Relaxed structures: Cmcm VB(010) on Pmmm KAuO2(010)

4 cells of VB(010) on 2 of KAuO2(010), with [001] along [001]; the film is strained by −0.2% and −1.8% in the plane and +0.3% along its normal. The learned potential PET-MAD placed the film on the substrate, for up to three pairs of terminations. DFT then relaxed up to 6 Å on each side of the interface, with the rest of the substrate held and the rest of the film rigid, and the same atoms of each slab alone.

The interface (14 Au, 24 B, 14 K, 28 O and 24 V atoms), relaxed in r2SCAN+rVV10:
104
Lattice="0 5.8059 0 -6.0499 0 0 0 0 50.4" pbc="T T F"
K -6.045 5.803 7.213
O -4.54 1.58 8.732
O -1.503 1.58 8.737
Au -3.022 2.902 8.723
O -4.539 4.225 8.736
O -1.505 4.225 8.739
Au -6.046 2.903 8.781
K -3.022 0.001 10.384
K -6.047 0.001 10.567
O -4.537 1.575 12.267
O -1.513 1.575 12.267
Au -3.024 2.904 12.272
Au 0 2.904 12.267
O -4.538 4.232 12.266
O -1.513 4.232 12.266
K -3.025 0 14.017
K 0 0 14.017
O -4.537 1.568 15.777
O -1.512 1.568 15.777
Au -3.025 2.903 15.777
Au 0 2.903 15.777
O -4.537 4.238 15.777
O -1.512 4.238 15.777
K -3.025 0 17.536
K 0 0 17.536
O -4.537 1.568 19.296
O -1.512 1.568 19.296
Au -3.025 2.903 19.296
Au 0 2.903 19.296
O -4.537 4.238 19.296
O -1.512 4.238 19.296
K -3.025 0 21.056
K 0 0 21.056
O -4.537 1.568 22.816
O -1.512 1.568 22.816
Au -3.025 2.903 22.816
Au 0 2.903 22.816
O -4.537 4.238 22.816
O -1.512 4.238 22.816
K -3.025 0 24.575
K 0 0 24.575
O -4.558 1.653 26.083
O -1.561 1.655 26.086
Au -0.035 2.926 26.332
Au -3.059 2.963 26.292
O -4.58 4.25 26.582
O -1.536 4.236 26.632
K -3.048 0.253 27.834
K -5.62 4.462 29.145
O -1.176 0.786 29.364
K -2.328 3.301 29.592
Au -5.515 1.48 30.11
O -3.909 2.093 31.11
O -3.861 4.87 31.11
Au -1.919 0.577 31.337
O -0.619 3.581 31.546
V -3.703 4.915 32.802
V -3.69 2.101 32.858
V -0.523 2.211 32.875
V -0.531 4.813 32.9
B -5.143 0.604 33.632
B -2.09 0.601 33.558
B -5.08 3.508 33.727
B -2.158 3.505 33.688
B -5.124 2.049 34.627
B -2.1 2.045 34.565
B -5.12 4.965 34.636
B -2.11 4.967 34.57
V -3.61 0.604 35.269
V -0.594 0.602 35.27
V -3.61 3.507 35.325
V -0.594 3.508 35.302
V -5.126 2.054 36.943
V -2.098 2.052 36.934
V -5.127 4.961 36.947
V -2.098 4.961 36.936
B -3.612 0.604 37.619
B -0.587 0.604 37.619
B -3.612 3.507 37.619
B -0.587 3.507 37.619
B -3.613 2.055 38.626
B -0.588 2.055 38.626
B -3.613 4.958 38.626
B -0.588 4.958 38.626
V -5.125 0.604 39.297
V -2.1 0.604 39.297
V -5.125 3.507 39.297
V -2.1 3.507 39.297
V -3.612 2.055 40.932
V -0.587 2.055 40.932
V -3.612 4.958 40.932
V -0.587 4.958 40.932
B -5.125 0.603 41.622
B -2.1 0.603 41.622
B -5.125 3.506 41.622
B -2.1 3.506 41.622
B -5.125 2.053 42.625
B -2.1 2.053 42.625
B -5.125 4.956 42.625
B -2.1 4.956 42.625
V -3.613 0.603 43.208
V -0.588 0.603 43.208
V -3.613 3.505 43.208
V -0.588 3.505 43.208

The slab of Pmmm KAuO2(010) alone (14 Au, 14 K and 28 O atoms), relaxed in r2SCAN+rVV10:
56
Lattice="0 5.8059 0 -6.0499 0 0 0 0 38.4" pbc="T T F"
K -6.045 5.803 7.118
O -4.54 1.58 8.637
O -1.503 1.58 8.642
Au -3.022 2.902 8.627
O -4.539 4.225 8.64
O -1.505 4.225 8.644
Au -6.046 2.903 8.686
K -3.022 0.001 10.289
K -6.047 0.001 10.472
O -4.537 1.575 12.172
O -1.513 1.575 12.172
Au -3.024 2.904 12.177
Au 0 2.904 12.172
O -4.538 4.232 12.171
O -1.513 4.232 12.171
K -3.025 0 13.922
K 0 0 13.922
O -4.537 1.568 15.682
O -1.512 1.568 15.682
Au -3.025 2.903 15.682
Au 0 2.903 15.682
O -4.537 4.238 15.682
O -1.512 4.238 15.682
K -3.025 0 17.442
K 0 0 17.442
O -4.537 1.568 19.201
O -1.512 1.568 19.201
Au -3.025 2.903 19.201
Au 0 2.903 19.201
O -4.537 4.238 19.201
O -1.512 4.238 19.201
K -3.025 0 20.961
K 0 0 20.961
O -4.537 1.568 22.721
O -1.512 1.568 22.721
Au -3.025 2.903 22.721
Au 0 2.903 22.721
O -4.537 4.238 22.721
O -1.512 4.238 22.721
K -3.025 0 24.48
K 0 0 24.48
O -4.54 1.574 26.239
O -1.513 1.574 26.239
Au -3.026 2.903 26.235
Au -0.002 2.903 26.241
O -4.54 4.231 26.239
O -1.513 4.232 26.239
K -3.026 0 27.911
K -0.001 0 28.119
Au -3.027 2.903 29.726
O -4.535 1.583 29.762
O -1.518 1.583 29.763
Au -0.002 2.902 29.769
O -4.535 4.222 29.763
O -1.518 4.222 29.764
K -3.028 0 31.229

The strained slab of Cmcm VB(010) alone (24 B and 24 V atoms), relaxed in r2SCAN+rVV10:
48
Lattice="0 5.8059 0 -6.0499 0 0 0 0 24" pbc="T T F"
V -3.636 2.034 6.858
V -0.612 2.04 6.858
V -3.636 4.947 6.858
V -0.612 4.94 6.858
B -5.15 0.587 7.48
B -2.123 0.587 7.481
B -5.148 3.49 7.478
B -2.125 3.49 7.479
B -5.149 2.039 8.478
B -2.124 2.039 8.478
B -5.149 4.942 8.478
B -2.124 4.942 8.478
V -3.637 0.587 9.167
V -0.612 0.587 9.165
V -3.637 3.49 9.164
V -0.612 3.49 9.166
V -5.149 2.039 10.822
V -2.124 2.039 10.822
V -5.149 4.942 10.822
V -2.124 4.942 10.822
B -3.636 0.587 11.498
B -0.611 0.587 11.498
B -3.636 3.49 11.498
B -0.611 3.49 11.498
B -3.637 2.039 12.505
B -0.612 2.039 12.505
B -3.637 4.942 12.505
B -0.612 4.942 12.505
V -5.149 0.588 13.175
V -2.124 0.588 13.175
V -5.149 3.491 13.175
V -2.124 3.491 13.175
V -3.636 2.038 14.811
V -0.611 2.038 14.811
V -3.636 4.941 14.811
V -0.611 4.941 14.811
B -5.149 0.587 15.5
B -2.124 0.587 15.5
B -5.149 3.489 15.5
B -2.124 3.489 15.5
B -5.149 2.036 16.504
B -2.124 2.036 16.504
B -5.149 4.939 16.504
B -2.124 4.939 16.504
V -3.637 0.586 17.087
V -0.612 0.586 17.087
V -3.637 3.489 17.087
V -0.612 3.489 17.087
